Relaxed structures: R-3m NaErS2(0001) on Fm-3m CaF2(111)

2 cells of NaErS2(0001) on 2 of CaF2(111), with [11-20] along [10-1]; the film is strained by −2.0% and −2.0% in the plane and +1.6% along its normal. The learned potential PET-MAD placed the film on the substrate, for up to three pairs of terminations. DFT then relaxed up to 6 Å on each side of the interface, with the rest of the substrate held and the rest of the film rigid, and the same atoms of each slab alone.

The interface (12 Ca, 6 Er, 24 F, 6 Na and 12 S atoms), relaxed in r2SCAN+rVV10:
60
Lattice="3.8374 0 0 0 6.6465 0 0 0 51.2" pbc="T T F"
F 0.004 0.002 6.624
F 1.923 3.325 6.624
Ca 1.921 1.106 7.433
Ca 0.002 4.429 7.433
F 0.004 2.216 8.224
F 1.923 5.539 8.224
F 1.919 1.107 9.766
F 0 4.431 9.766
Ca 3.834 2.215 10.55
Ca 1.915 5.538 10.55
F 1.919 3.322 11.338
F 0 6.645 11.338
F 0 2.216 12.91
F 1.919 5.539 12.91
Ca 0 0 13.693
Ca 1.919 3.323 13.693
F 1.919 1.108 14.476
F 0 4.431 14.476
F 0 0 16.043
F 1.919 3.323 16.043
Ca 1.919 1.108 16.826
Ca 0 4.431 16.826
F 0 2.216 17.61
F 1.919 5.539 17.61
F 1.918 1.107 19.172
F 3.837 4.433 19.175
Ca 1.918 5.515 19.947
Ca 3.837 2.24 19.959
F 3.837 0.024 20.698
F 1.918 3.297 20.766
F 1.917 5.484 22.27
F 3.836 2.285 22.352
Ca 3.836 0.051 22.939
Ca 1.917 3.27 23.241
F 1.917 0.979 23.757
F 3.836 4.614 23.9
Na 1.915 5.72 25.187
S 1.915 3.433 26.517
S 3.834 0.181 26.59
Er 1.915 1.272 28.099
Er 3.834 4.554 28.063
S 3.834 2.367 29.625
S 1.915 5.674 29.594
Na 3.834 0.144 31.406
Na 1.915 3.467 31.406
S 1.915 1.253 33.201
S 3.834 4.576 33.201
Er 3.835 2.359 34.733
Er 1.916 5.682 34.733
S 3.834 0.144 36.263
S 1.916 3.467 36.263
Na 1.915 1.252 38.057
Na 3.834 4.575 38.057
S 3.833 2.375 39.846
S 1.914 5.667 39.853
Er 3.831 0.163 41.396
Er 1.913 3.451 41.426
S 1.915 1.259 42.951
S 3.833 4.566 42.996
Na 1.915 5.709 44.386

The strained slab of R-3m NaErS2(0001) alone (6 Er, 6 Na and 12 S atoms), relaxed in r2SCAN+rVV10:
24
Lattice="3.8374 0 0 0 6.6465 0 0 0 33.6" pbc="T T F"
Na 1.91 5.654 7.199
S 3.828 0.15 8.59
S 1.91 3.455 8.628
Er 1.91 1.269 10.128
Er 3.828 4.551 10.152
S 3.828 2.341 11.669
S 1.91 5.694 11.665
Na 3.828 0.14 13.472
Na 1.91 3.463 13.472
S 1.91 1.249 15.267
S 3.829 4.572 15.267
Er 3.829 2.356 16.798
Er 1.911 5.679 16.798
S 3.829 0.14 18.329
S 1.91 3.463 18.329
Na 1.91 1.248 20.123
Na 3.828 4.571 20.123
S 3.827 2.371 21.912
S 1.909 5.663 21.919
Er 3.826 0.159 23.461
Er 1.908 3.448 23.491
S 1.91 1.255 25.016
S 3.828 4.562 25.062
Na 1.91 5.706 26.451
